Relaxed structures: Au2Zn3Sn2

In Au2Zn3Sn2, one Au atom in 12 (11-fold site) was replaced by Cu, Ga or Cd. All runs used one cell of 42 atoms, in which the atoms and the lattice relaxed.

Au2Zn3Sn2 (P63/mmc), relaxed in r2SCAN:
{"group": "P6_3/mmc", "cell": {"a": 4.488, "c": 15.9}, "sites": [["Au", "2a", 0, 0, 0], ["Au", "2c", "1/3", "2/3", 0.25], ["Sn", "4f", "1/3", "2/3", 0.073], ["Zn", "2d", "1/3", "2/3", 0.75], ["Zn", "4e", 0, 0, 0.1693]]}

Au2Zn3Sn2 (P63/mmc), relaxed in PBEsol:
{"group": "P6_3/mmc", "cell": {"a": 4.462, "c": 15.829}, "sites": [["Au", "2a", 0, 0, 0], ["Au", "2c", "1/3", "2/3", 0.25], ["Sn", "4f", "1/3", "2/3", 0.0728], ["Zn", "2d", "1/3", "2/3", 0.75], ["Zn", "4e", 0, 0, 0.1693]]}

Au2Zn3Sn2 (P63/mmc), relaxed in HSE06:
{"group": "P6_3/mmc", "cell": {"a": 4.517, "c": 15.945}, "sites": [["Au", "2a", 0, 0, 0], ["Au", "2c", "1/3", "2/3", 0.25], ["Sn", "4f", "1/3", "2/3", 0.0723], ["Zn", "2d", "1/3", "2/3", 0.75], ["Zn", "4e", 0, 0, 0.1686]]}

Au2Zn3Sn2 (P63/mmc), relaxed in HSE03:
{"group": "P6_3/mmc", "cell": {"a": 4.522, "c": 15.98}, "sites": [["Au", "2a", 0, 0, 0], ["Au", "2c", "1/3", "2/3", 0.25], ["Sn", "4f", "1/3", "2/3", 0.0723], ["Zn", "2d", "1/3", "2/3", 0.75], ["Zn", "4e", 0, 0, 0.1686]]}

Cu substituting for Au (11-fold site) in Au2Zn3Sn2 (P63/mmc), 1 in 12, relaxed in r2SCAN:
{"group": "P-62m", "cell": {"a": 7.736, "c": 15.874}, "sites": [["Au", "2d", "1/3", "2/3", 0.5], ["Au", "3f", 0, 0.6662, 0], ["Au", "6i", 0, 0.332, 0.2508], ["Cu", "1b", 0, 0, 0.5], ["Sn", "2e", 0, 0, 0.3314], ["Sn", "4h", "1/3", "2/3", 0.3239], ["Sn", "6i", 0, 0.6673, 0.1777], ["Zn", "1a", 0, 0, 0], ["Zn", "2c", "1/3", "2/3", 0], ["Zn", "3g", 0, 0.678, 0.5], ["Zn", "6i", 0, 0.3255, 0.4206], ["Zn", "6i", 0, 0.3338, 0.0809]]}

Cu substituting for Au (11-fold site) in Au2Zn3Sn2 (P63/mmc), 1 in 12, relaxed in PBEsol:
{"group": "P-62m", "cell": {"a": 7.694, "c": 15.791}, "sites": [["Au", "2d", "1/3", "2/3", 0.5], ["Au", "3f", 0, 0.6662, 0], ["Au", "6i", 0, 0.3317, 0.2508], ["Cu", "1b", 0, 0, 0.5], ["Sn", "2e", 0, 0, 0.3309], ["Sn", "4h", "1/3", "2/3", 0.3236], ["Sn", "6i", 0, 0.667, 0.1779], ["Zn", "1a", 0, 0, 0], ["Zn", "2c", "1/3", "2/3", 0], ["Zn", "3g", 0, 0.6782, 0.5], ["Zn", "6i", 0, 0.3265, 0.4206], ["Zn", "6i", 0, 0.3337, 0.081]]}

Cu substituting for Au (11-fold site) in Au2Zn3Sn2 (P63/mmc), 1 in 12, relaxed in HSE06:
{"group": "P-62m", "cell": {"a": 7.795, "c": 15.908}, "sites": [["Au", "2d", "1/3", "2/3", 0.5], ["Au", "3f", 0, 0.6662, 0], ["Au", "6i", 0, 0.3319, 0.2507], ["Cu", "1b", 0, 0, 0.5], ["Sn", "2e", 0, 0, 0.33], ["Sn", "4h", "1/3", "2/3", 0.3227], ["Sn", "6i", 0, 0.6674, 0.1786], ["Zn", "1a", 0, 0, 0], ["Zn", "2c", "1/3", "2/3", 0], ["Zn", "3g", 0, 0.6764, 0.5], ["Zn", "6i", 0, 0.3279, 0.4198], ["Zn", "6i", 0, 0.3339, 0.0816]]}

Cu substituting for Au (11-fold site) in Au2Zn3Sn2 (P63/mmc), 1 in 12, relaxed in HSE03:
{"group": "P-62m", "cell": {"a": 7.805, "c": 15.939}, "sites": [["Au", "2d", "1/3", "2/3", 0.5], ["Au", "3f", 0, 0.6662, 0], ["Au", "6i", 0, 0.332, 0.2507], ["Cu", "1b", 0, 0, 0.5], ["Sn", "2e", 0, 0, 0.3298], ["Sn", "4h", "1/3", "2/3", 0.3227], ["Sn", "6i", 0, 0.6674, 0.1786], ["Zn", "1a", 0, 0, 0], ["Zn", "2c", "1/3", "2/3", 0], ["Zn", "3g", 0, 0.6764, 0.5], ["Zn", "6i", 0, 0.3278, 0.4198], ["Zn", "6i", 0, 0.3339, 0.0816]]}

Ga substituting for Au (11-fold site) in Au2Zn3Sn2 (P63/mmc), 1 in 12, relaxed in r2SCAN:
{"group": "P-62m", "cell": {"a": 7.76, "c": 15.975}, "sites": [["Au", "2d", "1/3", "2/3", 0.5], ["Au", "3f", 0, 0.6667, 0], ["Au", "6i", 0, 0.3343, 0.2488], ["Ga", "1b", 0, 0, 0.5], ["Sn", "2e", 0, 0, 0.3226], ["Sn", "4h", "1/3", "2/3", 0.3217], ["Sn", "6i", 0, 0.6682, 0.1766], ["Zn", "1a", 0, 0, 0], ["Zn", "2c", "1/3", "2/3", 0], ["Zn", "3g", 0, 0.6721, 0.5], ["Zn", "6i", 0, 0.3331, 0.0801], ["Zn", "6i", 0, 0.3366, 0.4182]]}

Ga substituting for Au (11-fold site) in Au2Zn3Sn2 (P63/mmc), 1 in 12, relaxed in PBEsol:
{"group": "P-62m", "cell": {"a": 7.723, "c": 15.874}, "sites": [["Au", "2d", "1/3", "2/3", 0.5], ["Au", "3f", 0, 0.6667, 0], ["Au", "6i", 0, 0.3341, 0.2489], ["Ga", "1b", 0, 0, 0.5], ["Sn", "2e", 0, 0, 0.3226], ["Sn", "4h", "1/3", "2/3", 0.3216], ["Sn", "6i", 0, 0.6678, 0.1769], ["Zn", "1a", 0, 0, 0], ["Zn", "2c", "1/3", "2/3", 0], ["Zn", "3g", 0, 0.6724, 0.5], ["Zn", "6i", 0, 0.333, 0.0802], ["Zn", "6i", 0, 0.3373, 0.4182]]}

Ga substituting for Au (11-fold site) in Au2Zn3Sn2 (P63/mmc), 1 in 12, relaxed in HSE06:
{"group": "P-62m", "cell": {"a": 7.815, "c": 16.021}, "sites": [["Au", "2d", "1/3", "2/3", 0.5], ["Au", "3f", 0, 0.6668, 0], ["Au", "6i", 0, 0.3342, 0.2487], ["Ga", "1b", 0, 0, 0.5], ["Sn", "2e", 0, 0, 0.3211], ["Sn", "4h", "1/3", "2/3", 0.3205], ["Sn", "6i", 0, 0.668, 0.1773], ["Zn", "1a", 0, 0, 0], ["Zn", "2c", "1/3", "2/3", 0], ["Zn", "3g", 0, 0.671, 0.5], ["Zn", "6i", 0, 0.333, 0.0808], ["Zn", "6i", 0, 0.3384, 0.4172]]}

Ga substituting for Au (11-fold site) in Au2Zn3Sn2 (P63/mmc), 1 in 12, relaxed in HSE03:
{"group": "P-62m", "cell": {"a": 7.828, "c": 16.042}, "sites": [["Au", "2d", "1/3", "2/3", 0.5], ["Au", "3f", 0, 0.6668, 0], ["Au", "6i", 0, 0.3341, 0.2487], ["Ga", "1b", 0, 0, 0.5], ["Sn", "2e", 0, 0, 0.3211], ["Sn", "4h", "1/3", "2/3", 0.3206], ["Sn", "6i", 0, 0.6679, 0.1773], ["Zn", "1a", 0, 0, 0], ["Zn", "2c", "1/3", "2/3", 0], ["Zn", "3g", 0, 0.6709, 0.5], ["Zn", "6i", 0, 0.333, 0.0808], ["Zn", "6i", 0, 0.3384, 0.4172]]}

Cd substituting for Au (11-fold site) in Au2Zn3Sn2 (P63/mmc), 1 in 12, relaxed in r2SCAN:
{"group": "P-62m", "cell": {"a": 7.81, "c": 15.895}, "sites": [["Au", "2d", "1/3", "2/3", 0.5], ["Au", "3f", 0, 0.6669, 0], ["Au", "6i", 0, 0.3354, 0.2488], ["Cd", "1b", 0, 0, 0.5], ["Sn", "2e", 0, 0, 0.3175], ["Sn", "4h", "1/3", "2/3", 0.3218], ["Sn", "6i", 0, 0.6675, 0.177], ["Zn", "1a", 0, 0, 0], ["Zn", "2c", "1/3", "2/3", 0], ["Zn", "3g", 0, 0.6605, 0.5], ["Zn", "6i", 0, 0.3329, 0.0801], ["Zn", "6i", 0, 0.3357, 0.4184]]}

Cd substituting for Au (11-fold site) in Au2Zn3Sn2 (P63/mmc), 1 in 12, relaxed in PBEsol:
{"group": "P-62m", "cell": {"a": 7.766, "c": 15.812}, "sites": [["Au", "2d", "1/3", "2/3", 0.5], ["Au", "3f", 0, 0.6668, 0], ["Au", "6i", 0, 0.3351, 0.2489], ["Cd", "1b", 0, 0, 0.5], ["Sn", "2e", 0, 0, 0.3178], ["Sn", "4h", "1/3", "2/3", 0.3217], ["Sn", "6i", 0, 0.6672, 0.1772], ["Zn", "1a", 0, 0, 0], ["Zn", "2c", "1/3", "2/3", 0], ["Zn", "3g", 0, 0.6613, 0.5], ["Zn", "6i", 0, 0.3329, 0.0801], ["Zn", "6i", 0, 0.3361, 0.4184]]}

Cd substituting for Au (11-fold site) in Au2Zn3Sn2 (P63/mmc), 1 in 12, relaxed in HSE06:
{"group": "P-62m", "cell": {"a": 7.863, "c": 15.953}, "sites": [["Au", "2d", "1/3", "2/3", 0.5], ["Au", "3f", 0, 0.6671, 0], ["Au", "6i", 0, 0.3355, 0.2487], ["Cd", "1b", 0, 0, 0.5], ["Sn", "2e", 0, 0, 0.3163], ["Sn", "4h", "1/3", "2/3", 0.3209], ["Sn", "6i", 0, 0.6675, 0.1777], ["Zn", "1a", 0, 0, 0], ["Zn", "2c", "1/3", "2/3", 0], ["Zn", "3g", 0, 0.6603, 0.5], ["Zn", "6i", 0, 0.3327, 0.0807], ["Zn", "6i", 0, 0.3366, 0.4176]]}

Cd substituting for Au (11-fold site) in Au2Zn3Sn2 (P63/mmc), 1 in 12, relaxed in HSE03:
{"group": "P-62m", "cell": {"a": 7.874, "c": 15.979}, "sites": [["Au", "2d", "1/3", "2/3", 0.5], ["Au", "3f", 0, 0.6671, 0], ["Au", "6i", 0, 0.3355, 0.2487], ["Cd", "1b", 0, 0, 0.5], ["Sn", "2e", 0, 0, 0.3163], ["Sn", "4h", "1/3", "2/3", 0.3209], ["Sn", "6i", 0, 0.6674, 0.1777], ["Zn", "1a", 0, 0, 0], ["Zn", "2c", "1/3", "2/3", 0], ["Zn", "3g", 0, 0.6602, 0.5], ["Zn", "6i", 0, 0.3328, 0.0808], ["Zn", "6i", 0, 0.3365, 0.4175]]}
